Relaxed structures: amorphous SiO2/HfO2 with an oxide layer of 50% In and 50% Mg

Each slab has the added oxide between SiO2 below and HfO2 above. Learned potentials melted, quenched and relaxed it. DFT then relaxed only its middle, for up to 12 steps.

A slab (Hf24In4Mg4O106Si24), relaxed in r2SCAN:
162
Lattice="10.5 0 0 0 10.5 0 0 0 28" pbc="T T F"
O 5.556 5.339 5.158
O 2.915 6.08 5.185
O 3.831 10.454 5.198
O 4.749 7.971 5.279
O 6.627 9.704 5.302
O 1.243 9.675 5.432
O 7.293 3.114 5.71
Si 4.431 6.442 5.664
O 9.223 9.119 5.7
Si 5.069 9.499 5.737
O 1.045 4.351 5.819
O 0.517 7.113 5.817
Si 2.395 0.167 5.996
O 1.891 1.73 6.051
O 9.864 2.401 6.122
Si 1.555 5.878 6.074
Si 6.113 4.17 6.157
Si 0.204 8.68 6.209
Si 7.862 9.688 6.378
Si 0.844 2.901 6.555
O 4.822 3.277 6.629
Si 8.362 2.306 6.688
O 8.015 0.734 6.867
O 4.457 6.346 7.278
O 5.171 9.845 7.336
O 6.718 4.893 7.495
O 2.683 10.059 7.483
O 7.599 8.615 7.593
O 1.917 5.953 7.656
O 0.293 8.938 7.816
Si 4.509 2.993 8.208
O 8.348 3.036 8.159
O 0.941 3.118 8.169
Si 3.371 5.82 8.341
Si 4.021 10.445 8.318
O 3.85 1.557 8.408
Si 7.117 3.914 8.739
O 3.652 4.265 8.758
O 5.858 2.957 9.124
Si 8.058 8.927 9.096
O 9.027 10.251 9.128
Si 10.364 9.286 9.335
Si 1.15 3.391 9.71
O 3.502 6.601 9.708
O 9.291 7.978 9.711
O 4.085 9.792 9.789
O 7.441 4.833 9.997
O 6.849 8.927 10.127
O 0.763 4.816 10.274
O 0.842 9.733 10.454
O 1.538 2.223 10.602
O 7.136 1.008 10.845
Si 3.873 6.359 11.288
Si 6.922 10.041 11.335
O 5.276 5.537 11.414
Si 4.086 9.436 11.39
Si 6.92 5.271 11.526
Mg 6.173 2.42 11.578
Mg 1.069 0.719 11.679
Mg 9.098 7.628 11.722
Si 1.003 5.553 11.79
O 3.847 7.9 11.784
O 2.641 5.523 11.942
O 0.374 6.989 11.913
O 7.685 6.495 12.101
O 5.503 9.827 12.08
O 3.011 10.434 12.137
O 4.466 2.206 12.243
O 7.248 3.866 12.343
O 8.222 9.515 12.274
O 9.822 1.166 12.649
O 0.301 4.537 12.896
Si 3.562 1.237 13.061
Si 8.767 0.149 13.389
O 2.086 1.848 13.449
In 9.117 3.138 13.382
O 7.49 1.106 13.747
O 4.23 0.659 14.429
O 2 7.019 14.7
O 9.377 9.864 14.655
O 5.079 6.41 14.828
In 0.597 8.548 14.819
Si 1.389 1.586 14.934
O 0.148 2.648 14.908
In 0.791 5.246 14.852
O 9.803 6.833 15.041
O 8.225 3.835 15.109
O 1.569 10.434 15.085
Hf 6.096 1.287 15.245
Mg 6.403 4.965 15.185
O 5.425 3.186 15.308
O 2.525 4.741 15.975
Hf 3.595 6.595 15.975
O 2.391 1.919 16.204
O 5.596 9.909 16.189
Hf 3.607 10.418 16.391
O 7.667 1.339 16.564
O 3.163 8.51 16.741
O 10.339 4.883 16.783
Hf 9.039 3.175 16.855
Hf 3.887 3.383 16.882
O 0.14 8.632 16.909
O 10.206 1.468 17.034
O 4.815 1.554 17.024
O 4.789 5.158 17.05
O 7.567 5.672 16.974
Hf 9.202 6.827 16.953
O 8.029 8.425 17.188
Hf 9.079 10.23 17.319
O 2.296 6.653 18.133
O 2.396 10.484 18.112
O 7.581 3.317 18.212
In 6.226 8.788 18.208
Hf 1.565 8.576 18.322
Hf 6.392 1.518 18.413
Hf 1.195 1.631 18.387
O 2.392 3.346 18.375
Hf 1.178 5.02 18.376
Hf 6.263 5.067 18.388
O 7.747 0.016 18.712
O 5.112 3.326 18.798
O 10.351 3.315 18.818
O 10.246 6.699 18.759
O 5.494 6.911 18.812
O 10.471 10.268 18.859
O 5.094 10.39 18.891
O 1.083 1.586 20.473
O 6.333 1.587 20.471
O 1.084 5.087 20.475
O 6.334 5.088 20.473
O 1.087 8.581 20.478
O 6.335 8.584 20.474
O 3.807 1.595 20.667
O 9.056 1.585 20.665
O 3.805 5.097 20.669
O 9.057 5.09 20.669
O 3.807 8.592 20.669
O 9.058 8.586 20.669
Hf 4.921 3.345 20.955
Hf 10.172 3.338 20.956
Hf 4.924 6.843 20.957
Hf 10.176 6.838 20.961
Hf 4.922 10.342 20.955
Hf 10.172 10.337 20.956
Hf 2.336 1.593 22.057
Hf 7.584 1.586 22.056
Hf 2.336 5.093 22.061
Hf 7.587 5.087 22.058
Hf 2.339 8.591 22.062
Hf 7.587 8.586 22.058
O 1.04 3.343 22.431
O 6.29 3.341 22.429
O 1.045 6.837 22.436
O 6.295 6.838 22.431
O 1.041 10.343 22.431
O 6.289 10.341 22.43
O 3.483 3.344 22.481
O 8.731 3.335 22.479
O 3.488 6.845 22.488
O 8.736 6.838 22.486
O 3.482 10.344 22.48
O 8.732 10.336 22.48

A slab (Hf24In4Mg4O106Si24), relaxed in r2SCAN:
162
Lattice="10.5 0 0 0 10.5 0 0 0 29" pbc="T T F"
O 7.792 6.409 5.46
O 9.318 0.576 5.573
O 4.4 3.028 5.65
O 6.5 4.325 5.613
O 5.131 6.697 5.568
O 0.735 9.336 5.597
O 9.634 3.344 5.744
O 1.735 3.892 5.835
O 7.236 1.981 5.898
O 2.828 7.731 5.857
Si 6.416 5.857 6.034
O 10.344 5.91 5.951
Si 8.843 1.992 6.234
Si 5.953 2.95 6.215
O 9.013 8.357 6.213
Si 9.833 9.723 6.31
Si 0.259 4.372 6.354
Si 9.035 6.769 6.415
Si 2.049 9.017 6.455
Si 3.193 3.701 6.563
O 2.794 10.474 6.562
Si 3.943 6.858 6.67
O 3.531 5.275 7.044
O 3.059 2.506 7.685
O 6.294 5.914 7.664
O 9.304 1.963 7.803
O 5.747 2.725 7.804
Si 2.815 0.906 7.915
O 4.352 7.884 7.907
O 1.593 8.544 7.937
O 9.842 10.011 7.91
O 0.318 4.396 7.981
O 8.743 6.346 7.988
Si 10.226 0.905 8.636
O 1.346 0.961 8.606
O 3.918 0.04 8.8
Si 7.461 5.685 8.766
O 7.516 4.09 9.083
Si 4.157 8.935 9.167
Si 6.261 3.015 9.288
Si 0.559 4.901 9.521
O 0.89 6.521 9.455
Si 1.388 8.05 9.475
O 6.976 1.843 10.03
O 5.534 8.954 9.994
O 7.265 6.492 10.119
O 2.895 8.354 10.06
O 9.798 0.88 10.216
O 5.182 3.854 10.179
O 1.922 4.268 10.249
O 0.297 8.921 10.35
O 9.845 4.387 10.412
Mg 8.677 2.829 10.458
O 8.133 9.381 10.579
Si 9.625 9.866 10.952
Si 6.604 9.266 11.155
Si 7.271 6.493 11.729
Si 5.2 4.147 11.78
Si 2.168 4.567 11.824
O 6.192 0.096 11.974
O 3.755 4.804 12.119
O 6.636 7.936 12.122
O 6.383 5.213 12.204
O 1.168 5.843 12.176
O 8.102 2.19 12.255
O 8.821 6.454 12.287
O 5.487 2.724 12.537
Si 6.608 1.535 12.644
O 9.755 10.045 12.577
O 1.744 3.415 12.912
Si 10.215 5.893 12.931
O 9.95 4.423 13.569
In 9.154 1.374 13.768
O 6.954 1.091 14.191
Si 0.799 3.716 14.219
O 0.026 6.943 14.169
In 9.443 8.72 14.321
O 0.282 2.272 14.78
O 7.54 8.195 14.852
O 9.264 0.046 15.33
O 1.426 4.733 15.299
Mg 6.959 10.041 15.456
O 5.899 6.134 15.736
Hf 7.717 6.651 16.205
In 4.313 7.228 16.246
O 9.258 5.264 16.341
Hf 0.564 6.386 16.27
O 2.289 7.636 16.346
Mg 0.068 1.084 16.364
O 9.588 7.908 16.369
O 5.379 9.214 16.373
O 0.485 10.141 17.635
O 0.146 2.399 17.794
O 7.663 10.291 17.773
O 7.538 2.706 17.942
O 4.164 5.444 17.872
O 7.473 7.756 17.949
O 0.757 5.029 17.952
O 7.388 5.216 17.981
O 4.161 2.741 18.066
Hf 9.232 3.984 18.144
O 0.535 7.599 18.211
Hf 9.292 9.066 18.235
In 2.517 3.946 18.312
O 4.053 8.181 18.259
Hf 2.118 8.931 18.254
Hf 5.922 9.227 18.298
Hf 5.775 3.93 18.444
O 2.385 0.177 19.203
O 5.694 0.345 19.366
Hf 0.584 1.315 19.49
Hf 7.57 1.346 19.466
O 9.351 0.159 19.622
O 9.308 5.378 19.643
Hf 7.521 6.501 19.634
Hf 4.093 6.586 19.616
Mg 3.97 1.418 19.652
Hf 0.652 6.307 19.715
O 2.435 5.419 19.905
O 5.75 5.4 19.906
O 2.09 2.668 19.986
O 9.274 2.728 19.962
O 6.004 2.78 20.046
O 2.223 7.946 20.028
O 5.89 7.952 20
O 9.154 7.952 19.975
O 0.535 1.547 21.687
O 4.033 1.548 21.687
O 7.534 1.549 21.689
O 0.535 6.799 21.679
O 4.036 6.8 21.679
O 7.537 6.8 21.681
O 0.536 4.074 21.877
O 4.032 4.074 21.874
O 7.534 4.076 21.877
O 0.535 9.326 21.877
O 4.04 9.327 21.876
O 7.538 9.329 21.873
Hf 2.283 2.957 22.169
Hf 5.783 2.96 22.167
Hf 9.284 2.959 22.168
Hf 2.288 8.211 22.16
Hf 5.788 8.211 22.16
Hf 9.286 8.211 22.163
Hf 0.536 0.294 23.271
Hf 4.038 0.295 23.27
Hf 7.537 0.295 23.27
Hf 0.536 5.547 23.265
Hf 4.034 5.547 23.263
Hf 7.535 5.548 23.265
O 2.283 1.588 23.645
O 5.781 1.592 23.643
O 9.287 1.59 23.643
O 2.284 6.84 23.632
O 5.785 6.843 23.634
O 9.288 6.841 23.637
O 2.286 4.398 23.694
O 5.783 4.402 23.689
O 9.284 4.4 23.692
O 2.288 9.645 23.69
O 5.79 9.648 23.692
O 9.284 9.646 23.695

A slab (Hf24In4Mg4O106Si24), relaxed in r2SCAN:
162
Lattice="10.5 0 0 0 10.5 0 0 0 29" pbc="T T F"
O 3.676 7.601 5.469
O 3.082 10.198 5.602
O 5.307 5.463 5.684
O 2.122 2.226 5.765
O 2.661 4.949 5.759
O 0.123 4.007 5.96
O 5.762 9.239 5.975
Si 3.829 6.07 6.066
Si 4.127 9.036 6.148
O 0.396 0.261 6.193
O 7.866 4.524 6.218
O 7.292 7.121 6.209
Si 1.979 0.696 6.341
O 8.884 2.026 6.318
Si 1.704 3.715 6.322
O 8.358 9.813 6.272
Si 9.169 3.607 6.643
Si 6.698 5.622 6.565
Si 7.172 8.71 6.641
Si 9.377 0.523 6.771
O 3.804 6.419 7.649
O 4.008 9.13 7.764
O 2.336 0.606 7.936
O 1.901 3.538 7.925
O 6.119 5.39 8.117
O 9.402 3.874 8.228
O 7.287 8.563 8.275
O 9.405 0.626 8.398
O 8.967 6.445 8.512
Si 4.685 5.792 8.84
Si 3.455 10.267 8.76
Si 9.754 5.168 9.133
O 0.86 5.498 9.185
Si 8.414 7.812 9.186
O 4.608 0.813 9.283
Si 2.027 4.36 9.32
O 3.609 4.753 9.519
O 9.687 8.776 9.522
Si 9.565 10.391 9.813
O 2.63 9.462 9.9
O 5.078 6.828 9.982
O 8.224 0.041 10.642
O 7.692 7.294 10.55
O 0.21 0.576 10.73
O 1.453 3.674 10.678
O 9.452 4.772 10.671
O 5.989 9.119 10.91
Si 4.678 1.058 10.969
Si 6.13 7.516 10.96
O 4.084 2.463 11.51
Si 2.852 9.187 11.487
O 6.17 1.065 11.569
Si 0.238 4.353 11.595
Si 7.014 10.199 11.613
O 3.88 10.401 11.828
O 3.158 7.704 11.883
Si 0.773 0.571 12.255
O 0.749 5.64 12.446
O 1.408 9.523 12.353
O 1.891 1.66 12.525
O 5.931 6.927 12.458
O 10.366 3.229 12.659
Si 3.231 2.501 12.912
Mg 3.915 6.276 12.958
O 7.515 9.575 13.002
Mg 0.746 7.576 13.074
O 3.087 4.102 13.282
O 10.15 0.804 13.438
O 8.142 2.819 13.546
O 9.316 7.42 13.693
Hf 7.362 7.651 13.812
Si 9.731 2.418 13.978
O 3.797 1.704 14.197
In 1.415 4.774 14.304
O 2.213 6.965 14.25
O 6.399 0.996 14.852
Si 7.382 2.276 14.884
O 4.553 6.477 14.864
O 0.263 3.109 15.106
O 7.534 6.121 15.088
In 9.006 10.064 15.194
O 8.844 1.599 15.382
Si 3.31 7.433 15.366
O 3.855 9.012 15.476
Hf 4.634 0.567 15.583
O 7.465 8.693 15.558
O 10.454 8.631 15.651
O 6.838 3.472 15.779
Hf 9.35 6.733 15.788
Mg 5.875 5.516 15.925
O 0.386 5.553 15.856
O 2.744 7.213 16.885
O 4.508 1.791 17.069
Hf 0.312 3.785 17.347
O 8.965 5.12 17.354
O 5.612 7.398 17.403
O 5.508 10.005 17.407
O 8.831 10.192 17.428
O 2.191 4.597 17.508
O 5.471 4.678 17.637
O 8.957 7.63 17.557
O 2.208 9.893 17.592
In 0.305 8.979 17.715
In 7.412 3.646 17.799
Hf 3.887 8.688 17.826
Hf 7.202 8.719 17.808
O 1.35 2.161 17.881
Mg 3.783 3.492 18.026
O 9.302 2.59 18.102
O 6.996 1.974 18.93
O 0.516 7.293 18.946
Hf 2.127 0.847 19.045
Hf 5.322 0.933 18.995
Hf 8.819 0.904 19.033
Hf 2.137 5.998 18.965
Hf 5.529 6.099 19.087
Hf 9.081 6.218 19.093
O 3.759 7.301 19.256
O 7.271 7.334 19.308
O 3.731 2.053 19.427
O 0.27 4.782 19.367
O 0.204 10.367 19.445
O 7.357 4.852 19.547
O 3.859 9.964 19.497
O 7.22 10.02 19.466
O 3.797 4.824 19.582
O 2.022 0.708 21.162
O 5.522 0.711 21.156
O 9.013 0.71 21.158
O 2.024 5.96 21.166
O 5.526 5.963 21.168
O 9.015 5.961 21.17
O 2.026 3.431 21.355
O 5.523 3.434 21.36
O 9.021 3.434 21.358
O 2.025 8.681 21.358
O 5.528 8.68 21.361
O 9.024 8.681 21.358
Hf 0.274 4.548 21.647
Hf 3.775 4.547 21.649
Hf 0.274 9.796 21.643
Hf 3.777 9.795 21.642
Hf 7.274 9.797 21.642
Hf 7.272 4.551 21.652
Hf 2.024 1.958 22.745
Hf 5.522 1.957 22.745
Hf 9.02 1.96 22.744
Hf 2.025 7.21 22.75
Hf 5.526 7.21 22.754
Hf 9.023 7.211 22.754
O 0.267 0.663 23.114
O 3.776 0.661 23.115
O 7.269 0.664 23.116
O 0.275 5.914 23.122
O 3.774 5.913 23.124
O 7.271 5.914 23.132
O 0.275 3.104 23.167
O 3.771 3.103 23.174
O 7.272 3.106 23.174
O 0.275 8.356 23.172
O 3.775 8.355 23.172
O 7.277 8.359 23.176

A slab (Hf24In4Mg4O106Si24), relaxed in r2SCAN:
162
Lattice="10.5 0 0 0 10.5 0 0 0 29" pbc="T T F"
O 2.317 4.683 5.461
O 10.159 4.002 5.623
O 4.77 3.497 5.654
O 4.715 6.122 5.732
O 7.372 3.883 6.013
Si 3.841 4.795 6.053
O 1.594 2.268 6.235
Si 1.159 3.825 6.25
O 6.919 7.622 6.265
O 6.469 1.469 6.487
Si 6.066 3.047 6.537
O 2.811 0.039 6.607
Si 8.874 3.632 6.575
O 8.157 9.908 6.608
Si 5.41 7.195 6.742
O 4.389 8.449 6.81
O 8.982 2.022 6.868
O 9.612 7.793 7.022
Si 8.081 8.376 7.149
Si 7.846 0.887 7.164
Si 2.26 1.358 7.384
Si 3.17 9.232 7.5
O 3.602 4.779 7.652
O 1.856 8.238 7.667
O 1.033 4.197 7.836
O 8.996 4.578 7.898
O 5.712 3.369 8.109
Si 0.318 7.854 8.143
O 3.384 2.216 8.196
O 5.585 6.609 8.257
O 1.217 0.791 8.486
Si 4.162 3.597 8.595
O 7.768 0.681 8.75
O 7.567 8.204 8.708
Si 10.361 4.846 8.75
O 0.245 6.421 8.916
O 3.718 9.927 8.877
O 10.392 9.069 9.119
Si 6.784 6.948 9.386
Si 0.498 10.479 9.675
O 7.417 5.541 9.876
Si 8.215 1.095 10.23
O 3.996 3.776 10.166
O 9.816 4.403 10.232
O 9.825 0.824 10.37
O 7.862 2.673 10.403
Si 3.399 10.23 10.449
Si 8.224 4.269 10.721
O 6.225 7.833 10.702
O 1.746 10.138 10.685
O 4.077 1.139 10.886
O 7.43 10.463 11.098
Mg 4.429 7.046 11.286
O 3.83 8.954 11.341
Si 3.688 2.669 11.37
O 2.087 2.602 11.642
O 2.611 6.422 11.743
Si 7.06 9.003 11.714
O 8.391 8.155 12.085
O 7.789 4.497 12.233
In 2.103 8.333 12.403
O 4.502 3.344 12.594
O 5.063 6.271 12.938
O 0.271 8.573 13.02
O 6.226 9.3 13.042
Si 1.395 2.19 13.109
O 10.25 2.39 13.06
In 6.103 4.522 13.419
In 3.084 5.188 13.357
O 1.718 0.67 13.505
Si 9.291 8.088 13.454
O 2.047 3.385 14.032
Mg 5.167 7.953 14.024
O 9.093 6.612 14.104
O 3.209 8.12 14.189
O 7.887 1.719 14.372
Si 9.364 2.429 14.455
O 8.995 9.288 14.525
Mg 0.444 10.182 14.595
O 9.322 4.034 14.86
In 7.222 10.283 14.92
O 4.504 4.659 15.13
O 2.072 5.926 15.108
O 7.011 5.225 15.183
Si 8.622 5.472 15.185
O 10.315 1.549 15.475
Si 2.404 7.482 15.477
O 1.095 8.476 15.641
O 5.936 8.768 15.563
Mg 2.739 3.811 15.762
O 9.033 6.007 16.683
O 3.467 7.552 16.751
Hf 5.457 4.821 16.889
O 6.829 0.099 17.133
O 4.068 3.012 17.096
O 1.456 3.439 17.224
O 6.635 3.214 17.273
O 9.493 10.287 17.254
O 4.264 10.396 17.341
O 9.437 3.291 17.442
O 6.209 6.692 17.405
O 1.485 10.444 17.363
Hf 5.311 8.603 17.45
Hf 0.292 8.722 17.542
Hf 0.061 1.556 17.564
O 1.069 6.761 17.566
Hf 5.368 1.557 17.75
Hf 0.058 4.975 17.738
O 3.867 5.2 18.3
O 9.086 8.265 18.619
Hf 8.076 10.237 18.732
Hf 2.801 3.316 18.802
Hf 7.78 6.681 18.763
Hf 2.728 6.832 18.761
Hf 2.847 10.337 18.837
Hf 7.992 3.292 18.85
O 3.906 8.488 19.04
O 9.144 1.472 19.064
O 9.169 5.15 19.145
O 6.631 8.625 19.142
O 3.961 1.605 19.21
O 1.419 1.686 19.22
O 1.39 8.667 19.25
O 6.656 1.541 19.301
O 1.477 4.983 19.315
O 6.65 4.952 19.266
O 2.557 3.309 20.921
O 7.808 3.307 20.925
O 2.553 6.817 20.919
O 7.805 6.806 20.924
O 2.559 10.308 20.917
O 7.81 10.301 20.925
O 0.032 3.31 21.113
O 5.284 3.308 21.119
O 0.028 6.81 21.113
O 5.279 6.808 21.116
O 0.033 10.309 21.112
O 5.285 10.307 21.118
Hf 1.149 1.559 21.402
Hf 6.399 1.557 21.411
Hf 1.146 5.061 21.404
Hf 6.396 5.06 21.409
Hf 1.149 8.559 21.401
Hf 6.398 8.557 21.409
Hf 3.812 3.307 22.506
Hf 9.064 3.307 22.506
Hf 3.809 6.809 22.504
Hf 9.062 6.808 22.505
Hf 3.812 10.306 22.503
Hf 9.067 10.305 22.505
O 2.521 1.56 22.874
O 4.961 1.557 22.931
O 7.773 1.559 22.88
O 10.213 1.556 22.926
O 2.517 5.063 22.875
O 4.958 5.058 22.931
O 7.771 5.06 22.879
O 10.211 5.058 22.928
O 2.52 8.564 22.875
O 4.96 8.556 22.931
O 7.771 8.557 22.881
O 10.213 8.558 22.928

A slab (Hf24In4Mg4O106Si24), relaxed in r2SCAN:
162
Lattice="10.5 0 0 0 10.5 0 0 0 29" pbc="T T F"
O 1.498 8.148 5.456
O 4.139 8.991 5.585
O 9.318 9.075 5.557
O 6.758 9.815 5.825
O 3.448 6.298 5.875
Si 2.994 7.885 6.059
Si 0.307 8.926 6.247
O 0.81 10.486 6.35
Si 5.265 9.789 6.511
Si 8.231 9.89 6.484
O 5.073 0.924 6.686
O 8.931 0.849 6.875
O 4.364 3.748 6.916
O 0.397 2.699 7.128
Si 3.603 5.219 7.136
Si 0.012 1.104 7.238
Si 4.455 2.186 7.523
O 2.082 4.79 7.567
O 2.952 1.601 7.721
O 2.825 8.132 7.666
O 10.45 8.149 7.665
O 5.263 8.869 7.889
O 8.076 9.159 7.917
Si 1.056 3.74 8.236
O 4.382 6.175 8.244
O 8.307 6.559 8.336
Si 4.171 7.804 8.525
Si 9.045 8.014 8.495
O 0.596 0.721 8.736
O 5.297 2.321 8.922
O 6.665 4.502 9.037
O 10.365 4.466 9.043
Si 2.056 1.378 9.054
O 1.806 2.934 9.452
Si 7.443 5.84 9.492
Si 5.894 3.42 9.965
O 9.551 8.02 10.065
O 4.119 8.139 10.061
O 6.6 7.012 10.248
O 2.688 0.506 10.254
O 1.58 7.67 10.473
Si 9.846 4.572 10.582
O 8.375 5.209 10.633
O 6.982 2.669 10.877
O 4.794 4.201 10.918
Si 0.108 7.376 11.141
Si 3.021 7.768 11.149
O 9.641 3.117 11.281
O 0.187 5.735 11.336
Si 3.235 0.215 11.761
O 4.731 0.641 11.936
Si 8.244 2.509 11.903
O 3.417 6.361 11.884
Si 6.803 7.293 11.863
Si 4.544 5.202 12.194
O 3.036 9.044 12.179
Mg 6.503 0.053 12.338
O 5.95 8.595 12.346
O 8.233 0.977 12.373
O 8.276 7.399 12.363
O 6.001 5.965 12.501
O 0.232 7.987 12.663
O 2.213 0.878 12.867
O 7.914 3.288 13.311
O 4.371 4.489 13.624
Mg 9.294 7.242 13.972
In 1.7 7.655 14.023
In 6.504 4.483 14.189
In 5.012 8.815 14.197
O 6.36 0.17 14.354
Si 2.342 0.534 14.444
In 7.905 1.552 14.698
O 3.53 7.35 14.697
O 3.761 10.341 14.739
O 7.935 6.111 14.755
O 0.373 6.157 14.763
O 1.289 9.774 14.819
O 9.716 0.841 15.131
Mg 4.993 1.248 15.263
O 2.303 1.776 15.44
O 6.215 2.798 15.452
O 9.875 3.654 15.592
O 9.564 8.618 15.618
Mg 3.821 5.605 15.697
Si 10.373 10.025 15.659
Si 0.45 4.856 15.753
O 6.192 8.1 15.75
O 2.058 4.514 15.941
O 5.792 5.55 15.896
Si 6.962 6.658 15.875
O 4.431 1.69 17.13
Hf 2.619 2.836 17.154
O 7.817 1.857 17.278
O 0.027 5.123 17.343
O 7.72 7.016 17.303
O 0.315 10.108 17.264
O 4.198 4.211 17.439
O 3.998 6.952 17.429
O 7.648 4.402 17.544
O 0.712 2.35 17.64
Hf 6.028 3.125 17.587
Hf 9.394 3.246 17.641
O 0.789 7.538 17.633
O 4.217 9.547 17.577
O 7.638 9.568 17.651
Hf 9.389 8.419 17.818
Hf 5.904 8.427 17.869
Hf 2.568 8.29 18.03
Hf 4.271 0.577 18.954
Hf 7.742 0.602 18.984
Hf 0.679 0.78 19.006
O 2.603 1.695 18.965
Hf 4.12 5.603 18.994
Hf 7.672 5.725 19.047
O 5.994 1.733 19.12
Hf 0.678 5.918 19.073
O 9.409 1.754 19.242
O 5.93 6.924 19.164
O 9.336 6.993 19.249
O 2.311 4.504 19.318
O 5.892 4.41 19.422
O 2.328 9.737 19.417
O 9.513 9.711 19.435
O 9.437 4.439 19.47
O 2.503 6.993 19.48
O 5.914 9.706 19.493
O 0.668 0.348 21.122
O 4.153 0.34 21.117
O 7.672 0.342 21.122
O 0.669 5.597 21.117
O 4.169 5.593 21.12
O 7.651 5.596 21.122
O 0.663 3.074 21.32
O 4.162 3.064 21.303
O 7.657 3.07 21.31
O 0.668 8.32 21.309
O 4.166 8.316 21.311
O 7.669 8.32 21.319
Hf 2.416 4.187 21.601
Hf 5.908 4.189 21.605
Hf 9.41 4.185 21.602
Hf 2.416 9.438 21.603
Hf 5.915 9.431 21.601
Hf 9.419 9.439 21.608
Hf 0.664 1.601 22.706
Hf 4.16 1.6 22.698
Hf 7.66 1.603 22.7
Hf 4.165 6.849 22.704
Hf 7.664 6.849 22.706
Hf 0.667 6.853 22.7
O 2.412 0.309 23.078
O 5.91 0.309 23.064
O 9.418 0.311 23.08
O 5.907 2.75 23.129
O 2.417 2.751 23.129
O 9.406 2.75 23.128
O 2.417 5.56 23.072
O 5.91 5.557 23.083
O 9.413 5.56 23.069
O 2.415 8.002 23.13
O 5.914 7.999 23.131
O 9.42 7.999 23.132

A slab (Hf24In4Mg4O106Si24), relaxed in r2SCAN:
162
Lattice="10.5 0 0 0 10.5 0 0 0 28" pbc="T T F"
O 9.98 6.447 5.055
O 8.835 9.25 5.075
O 1.002 4.284 5.401
O 8.344 1.584 5.482
Si 9.176 7.733 5.693
O 3.7 4.014 5.818
O 8.813 4.104 5.796
O 5.351 8.254 5.849
O 4.013 0.08 5.856
O 2.123 1.965 5.921
Si 10.143 5.045 5.895
O 7.734 7.048 5.885
Si 8.335 0.041 6.004
O 6.27 3.27 6.067
Si 2.203 3.553 6.226
Si 7.845 2.907 6.317
O 1.362 9.98 6.28
O 6.756 10.362 6.344
O 5.545 5.747 6.436
Si 2.582 0.539 6.509
Si 5.262 9.753 6.473
Si 5.084 4.227 6.635
Si 6.294 7.138 6.566
O 10.095 8.07 6.99
O 9.394 0.018 7.259
Si 0.196 9.522 7.345
O 10.331 5.324 7.497
O 1.98 3.914 7.815
O 7.871 2.614 7.932
O 2.798 0.661 8.108
O 6.611 7.559 8.114
O 4.989 9.603 8.059
O 4.756 4.007 8.204
Si 0.583 4.335 8.544
O 10.26 2.956 8.717
O 0.914 9.46 8.794
Si 5.663 8.473 9.077
Si 8.739 3.016 9.233
Si 1.868 0.161 9.405
Si 4.283 3.967 9.727
O 4.417 7.737 9.797
O 0.582 5.183 9.897
O 3.363 5.29 9.887
O 8.569 4.435 9.978
O 3.595 2.563 10.145
O 6.875 8.934 10.165
O 0.736 0.995 10.294
O 8.592 1.729 10.254
O 9.155 7.073 10.366
O 3.059 10.483 10.493
O 5.564 4.122 10.736
Si 9.677 5.529 10.694
Si 3.56 6.676 10.713
O 6.795 6.431 10.829
Mg 7.234 0.312 11.006
Si 7.795 7.689 11.024
Si 3.897 1.263 11.097
Si 9.875 1.095 11.161
O 5.461 0.989 11.289
O 2.291 7.15 11.524
Si 5.943 5.392 11.657
O 9.126 10.286 11.701
O 4.55 6.2 11.979
O 9.873 5.253 12.214
O 10.064 2.086 12.451
O 7.858 8.194 12.509
O 3.358 1.506 12.604
O 6.536 4.961 13.093
O 7.563 1.352 13.236
Mg 5.576 1.231 13.392
In 2.67 6.501 13.489
O 6.036 9.722 13.596
Si 8.993 2.015 13.722
O 2.087 4.162 13.807
Mg 0.127 4.627 13.812
Hf 8.062 9.697 13.856
O 2.596 8.631 13.967
O 4.935 3.156 14.057
Mg 1.061 9.935 14.054
O 10.028 8.777 14.185
Hf 2.983 2.514 14.297
Si 5.559 4.608 14.335
O 9.017 3.462 14.401
O 0.905 6.403 14.629
O 8.769 6.494 14.609
O 9.448 0.753 14.671
O 4.501 5.825 14.655
In 4.403 9.145 14.653
O 1.682 1.082 14.898
Si 10.07 7.357 14.922
O 4.503 0.732 15.117
O 6.341 4.587 15.773
In 8.411 4.991 15.87
O 7.715 9.725 15.861
O 3.961 7.922 16.403
O 10.421 4.676 16.485
O 3.21 2.538 16.61
O 10.274 7.567 16.561
O 6.768 7.148 16.694
O 10.179 2.155 16.799
Hf 5.076 6.112 16.782
Hf 8.666 0.695 16.877
Hf 1.452 1.157 16.907
O 6.783 1.771 16.857
O 3.177 5.351 16.985
In 1.303 6.107 16.974
Hf 4.833 0.985 17.057
O 0.143 10.172 17.161
O 2.983 10.443 17.527
O 8.282 4.487 17.919
O 5.388 9.8 17.969
Hf 10.19 3.557 18.23
O 5.206 4.588 18.2
Hf 6.929 8.424 18.155
Hf 3.535 8.66 18.212
Hf 6.778 3.254 18.303
Hf 3.208 3.763 18.305
Hf 10.12 8.598 18.3
O 8.443 9.837 18.366
O 1.624 7.734 18.541
O 1.395 4.694 18.643
O 4.911 2.14 18.743
O 1.559 2.175 18.694
O 5.068 7.318 18.72
O 8.549 2.085 18.771
O 8.601 7.338 18.789
O 3.297 3.283 20.378
O 6.802 3.287 20.381
O 10.299 3.284 20.375
O 3.313 8.536 20.386
O 6.808 8.538 20.391
O 10.304 8.533 20.387
O 3.304 0.76 20.576
O 6.804 0.764 20.582
O 10.304 0.759 20.569
O 3.304 6.013 20.573
O 6.803 6.014 20.58
O 10.304 6.012 20.574
Hf 1.553 1.878 20.86
Hf 5.053 1.878 20.867
Hf 8.555 1.879 20.863
Hf 1.554 7.129 20.868
Hf 5.055 7.13 20.872
Hf 8.555 7.132 20.873
Hf 3.3 4.543 21.96
Hf 6.802 4.543 21.965
Hf 10.301 4.542 21.958
Hf 3.305 9.794 21.967
Hf 6.805 9.796 21.972
Hf 10.306 9.796 21.965
O 1.55 3.253 22.328
O 5.051 3.253 22.334
O 8.553 3.254 22.332
O 1.557 8.504 22.337
O 5.056 8.506 22.342
O 8.556 8.505 22.345
O 1.552 0.446 22.391
O 5.052 0.446 22.396
O 8.559 0.447 22.393
O 1.552 5.692 22.389
O 5.049 5.692 22.395
O 8.555 5.693 22.393
